Relaxed surfaces of Ho4In3 (I4/mmm)

Miller indices refer to the conventional cell with roughly a = 3.7 Å, c = 26.8 Å. A slab's termination, or an adsorbate's site, needn't be the most stable one. Unless it was free, the lattice is the bulk crystal's, which may come from another functional.

A (101) slab (16 Ho and 12 In atoms, net moment 6 μB), relaxed in r2SCAN+rVV10 with the first 10 atoms held:
28
Lattice="3.7129 0 0 -1.8564 13.4843 0 0 0 29.5356" pbc="T T F"
Ho 0 7.224 12.423
Ho 0 10.878 12.931
Ho 1.856 1.072 13.442
Ho 1.856 4.727 13.95
In 1.856 8.761 14.511
In 1.856 12.462 15.025
In 0 2.678 15.539
Ho 0 6.713 16.1
Ho 0 10.367 16.608
Ho 1.856 0.561 17.119
In 0 0.124 7.846
In 0 3.604 8.307
Ho 0 7.712 8.819
Ho 0 11.406 9.176
Ho 1.856 1.598 9.885
Ho 1.856 5.284 10.237
In 1.856 9.301 10.742
In 1.856 12.918 11.318
In 0 3.251 11.888
Ho 1.856 4.189 17.559
In 1.856 8.269 18.242
In 1.856 11.906 18.813
In 0 2.244 19.279
Ho 0 6.106 19.693
Ho 0 9.809 20.411
Ho 1.856 0.127 20.685
Ho 1.856 3.783 21.27
In 1.856 7.568 21.702

A (103) slab (16 Ho and 12 In atoms, net moment 3.9 μB), relaxed in r2SCAN+rVV10 with the first 10 atoms held:
28
Lattice="3.7129 0 0 -1.8564 14.4706 0 0 0 28.47" pbc="T T F"
Ho 1.856 2.976 11.94
Ho 0 9.184 12.517
In 0 0.591 12.956
In 1.856 6.735 13.507
Ho 0 12.612 13.946
Ho 0 4.35 14.524
In 1.856 10.184 14.945
Ho 1.856 1.547 15.366
Ho 0 7.755 15.944
In 1.856 13.632 16.383
Ho 0 7.121 7.856
In 1.856 13.119 8.242
Ho 1.856 4.255 8.586
Ho 0 10.678 8.968
In 0 1.771 9.391
In 1.856 8.314 10.026
Ho 0 14.02 10.602
Ho 0 5.839 11.072
In 1.856 11.567 11.451
In 1.856 5.33 17.007
Ho 0 11.116 17.326
Ho 0 2.883 17.854
In 1.856 8.575 18.452
Ho 1.856 0.167 18.884
Ho 0 6.193 19.532
In 1.856 12.245 19.79
In 1.856 3.694 20.201
Ho 0 9.896 20.585

A (1 0 11) slab (24 Ho and 18 In atoms, net moment 3.3 μB), relaxed in r2SCAN+rVV10:
42
Lattice="3.7129 0 0 -1.8564 24.4005 0 0 0 28.6886" pbc="T T F"
Ho 0 4.361 7.723
In 1.856 6.77 8.129
Ho 0 9.232 8.835
Ho 0 1.318 9.588
In 1.856 11.614 9.657
Ho 0 14.158 10.057
In 1.856 3.767 10.185
In 1.856 16.696 10.31
Ho 0 19.289 10.493
Ho 0 6.325 10.892
Ho 1.856 22.321 11.186
In 1.856 8.891 11.445
In 1.856 0.477 11.992
Ho 0 11.374 12.345
Ho 0 3.135 12.731
In 1.856 14.027 12.786
Ho 0 16.578 12.937
In 1.856 5.689 13.404
Ho 1.856 19.475 13.37
In 0 22.066 13.72
Ho 0 8.26 14.064
Ho 0 0.146 14.625
In 1.856 10.741 14.968
In 1.856 2.718 15.285
Ho 0 13.332 15.318
Ho 1.856 16.229 15.751
In 0 18.78 15.903
Ho 0 5.271 15.958
Ho 1.856 21.433 16.344
In 1.856 7.929 16.696
In 0 23.916 17.243
Ho 0 10.486 17.503
Ho 0 2.082 17.797
Ho 1.856 13.518 18.196
In 0 16.111 18.379
In 1.856 4.639 18.504
Ho 1.856 18.65 18.631
In 0 21.193 19.032
Ho 0 7.089 19.101
Ho 1.856 23.575 19.853
In 1.856 1.637 20.56
Ho 0 4.046 20.965

A (1 0 11) slab (36 Ho and 27 In atoms, net moment 10.1 μB), relaxed in r2SCAN+rVV10:
63
Lattice="3.7129 0 0 -1.8564 24.4005 0 0 0 34.7855" pbc="T T F"
Ho 0 4.254 7.986
In 1.856 6.699 8.332
Ho 0 9.206 8.76
In 1.856 11.679 9.301
Ho 0 14.238 9.627
Ho 0 1.218 9.763
In 1.856 16.73 10.202
In 1.856 3.65 10.461
Ho 0 19.334 10.492
Ho 0 6.23 11.053
In 1.856 8.834 11.364
Ho 1.856 22.324 11.434
Ho 0 11.367 11.987
In 1.856 0.489 12.188
In 1.856 14.029 12.247
Ho 0 16.556 12.845
Ho 0 3.098 13.03
Ho 1.856 19.404 13.387
In 1.856 5.67 13.621
Ho 0 8.297 13.963
In 0 21.942 13.984
In 1.856 10.9 14.598
Ho 0 0.052 14.799
Ho 0 13.469 14.796
In 1.856 2.556 15.604
Ho 1.856 16.257 15.711
In 0 18.823 15.93
Ho 0 5.131 16.179
In 1.856 7.757 16.527
Ho 1.856 21.399 16.609
Ho 0 10.311 17.081
In 0 23.943 17.393
Ho 1.856 13.174 17.704
Ho 0 2.087 18.176
In 0 15.729 18.258
Ho 1.856 18.354 18.606
In 1.856 4.662 18.856
Ho 0 7.228 19.074
In 0 20.93 19.181
Ho 1.856 10.017 19.989
Ho 1.856 23.433 19.986
In 0 12.585 20.187
In 1.856 1.543 20.802
Ho 1.856 15.189 20.823
In 0 17.815 21.165
Ho 0 4.081 21.398
Ho 1.856 20.387 21.756
Ho 1.856 6.929 21.94
In 0 9.456 22.539
In 0 22.996 22.597
Ho 1.856 12.118 22.798
Ho 0 1.161 23.352
In 0 14.652 23.421
Ho 1.856 17.255 23.733
Ho 1.856 4.151 24.293
In 0 19.836 24.325
In 0 6.755 24.584
Ho 1.856 22.267 25.022
Ho 1.856 9.247 25.158
In 0 11.806 25.485
Ho 1.856 14.279 26.025
In 0 16.787 26.454
Ho 1.856 19.231 26.8

A (103) slab (16 Ho and 12 In atoms, net moment 6.5 μB), relaxed in r2SCAN+rVV10:
28
Lattice="3.7129 0 0 -1.8564 14.4706 0 0 0 28.4965" pbc="T T F"
In 1.856 6.937 7.922
Ho 0 12.344 8.422
Ho 0 4.424 8.49
In 1.856 9.957 8.926
Ho 1.856 1.524 9.385
Ho 0 7.814 10.33
In 1.856 13.659 10.562
In 1.856 5.244 10.894
Ho 0 11.136 11.657
Ho 0 2.889 11.907
In 1.856 8.709 12.772
Ho 1.856 0.182 12.944
Ho 0 6.158 13.434
In 1.856 12.392 14.091
In 1.856 3.688 14.406
Ho 0 9.922 15.063
Ho 0 1.428 15.552
In 1.856 7.371 15.725
Ho 0 13.192 16.59
Ho 0 4.944 16.84
In 1.856 10.836 17.602
In 1.856 2.421 17.935
Ho 0 8.266 18.166
Ho 0 0.086 19.112
In 1.856 6.124 19.571
Ho 0 11.656 20.007
Ho 0 3.736 20.075
In 1.856 9.143 20.574

A (213) slab (32 Ho and 24 In atoms, net moment 8.4 μB), relaxed in r2SCAN+rVV10:
56
Lattice="8.3022 0 0 -0.8302 13.5862 0 0 0 28.136" pbc="T T F"
In 6.594 4.342 7.981
Ho 3.671 12.557 8.112
Ho 0.87 6.273 8.269
In 6.691 1.177 8.59
Ho 3.362 8.997 8.661
Ho 0.949 2.932 8.787
In 3.559 4.808 8.836
In 5.939 10.673 9.011
Ho -0.002 12.857 9.434
In 3.394 1.296 9.711
Ho 5.803 6.768 9.9
Ho 0.061 9.154 10.125
In 2.442 11.18 10.617
Ho 5.676 3.236 10.756
In -0.02 5.099 10.957
Ho 2.53 7.038 11.231
Ho 4.987 13.125 11.252
In 0.015 1.585 11.528
Ho 4.965 9.457 11.828
Ho 2.533 3.534 11.967
In 7.526 11.39 12.263
Ho 1.675 13.479 12.67
In 4.902 5.594 12.758
Ho 7.491 7.388 13.058
Ho 1.686 9.697 13.339
In 4.901 1.809 13.41
Ho 7.475 3.802 13.803
In 4.056 11.692 13.999
In 1.756 5.852 14.137
Ho 7.469 0.155 14.333
In 1.741 2.148 14.726
Ho 4.125 7.847 14.797
Ho 6.623 10.156 15.078
In 0.909 11.949 15.378
Ho 4.136 4.064 15.466
In 6.588 6.153 15.873
Ho 4.109 0.423 16.169
Ho 0.847 8.086 16.308
In 6.626 2.372 16.608
Ho 0.825 4.418 16.884
Ho 3.282 10.506 16.905
In 5.832 12.444 17.179
Ho 0.966 0.722 17.38
In 3.37 6.363 17.519
Ho 5.751 8.389 18.011
Ho 0.008 10.775 18.236
In 3.248 2.662 18.425
Ho 5.814 4.686 18.702
In -0.127 6.87 19.125
Ho 5.692 1.025 19.349
In 2.252 12.735 19.3
In -0.049 2.78 19.546
Ho 2.449 8.546 19.475
Ho 4.941 11.27 19.867
Ho 2.14 4.987 20.024
In -0.783 13.201 20.155

A (102) slab (28 Ho and 21 In atoms, net moment 8.5 μB), relaxed in r2SCAN+rVV10 with the first 19 atoms held:
49
Lattice="3.7129 0 0 0 27.7248 0 0 0 28.6481" pbc="T T F"
In 1.856 8.771 12.035
In 0 2.605 12.248
Ho 1.856 24.444 12.538
Ho 0 18.212 12.733
In 1.856 12.371 13.036
Ho 0 6.529 13.339
Ho 1.856 0.297 13.533
In 0 22.136 13.824
In 1.856 15.971 14.037
Ho 0 10.084 14.327
Ho 1.856 3.852 14.521
In 0 25.736 14.824
Ho 1.856 19.895 15.127
Ho 0 13.663 15.322
In 1.856 7.777 15.612
In 0 1.611 15.825
Ho 1.856 23.45 16.116
Ho 0 17.218 16.31
In 1.856 11.376 16.613
In 0 0.137 7.808
Ho 1.856 21.829 8.162
In 0 3.477 8.782
Ho 1.856 25.5 8.812
Ho 0 19.072 9.244
In 1.856 13.38 9.619
Ho 0 7.499 9.872
Ho 1.856 1.265 10.049
In 0 23.291 10.165
In 1.856 16.704 10.316
Ho 0 11.09 10.731
Ho 1.856 4.88 10.926
In 0 26.659 11.188
Ho 1.856 20.954 11.512
Ho 0 14.656 11.795
Ho 0 5.508 16.836
Ho 1.856 26.958 17.061
In 0 21.165 17.479
In 1.856 15.024 17.694
Ho 0 9.066 17.956
Ho 1.856 2.947 18.169
In 0 24.593 18.495
Ho 1.856 18.833 18.65
Ho 0 12.727 18.786
In 1.856 6.689 19.013
In 0 0.681 19.341
Ho 0 16.291 19.875
Ho 1.856 22.371 19.866
Ho 1.856 26.174 20.439
In 0 19.99 20.843
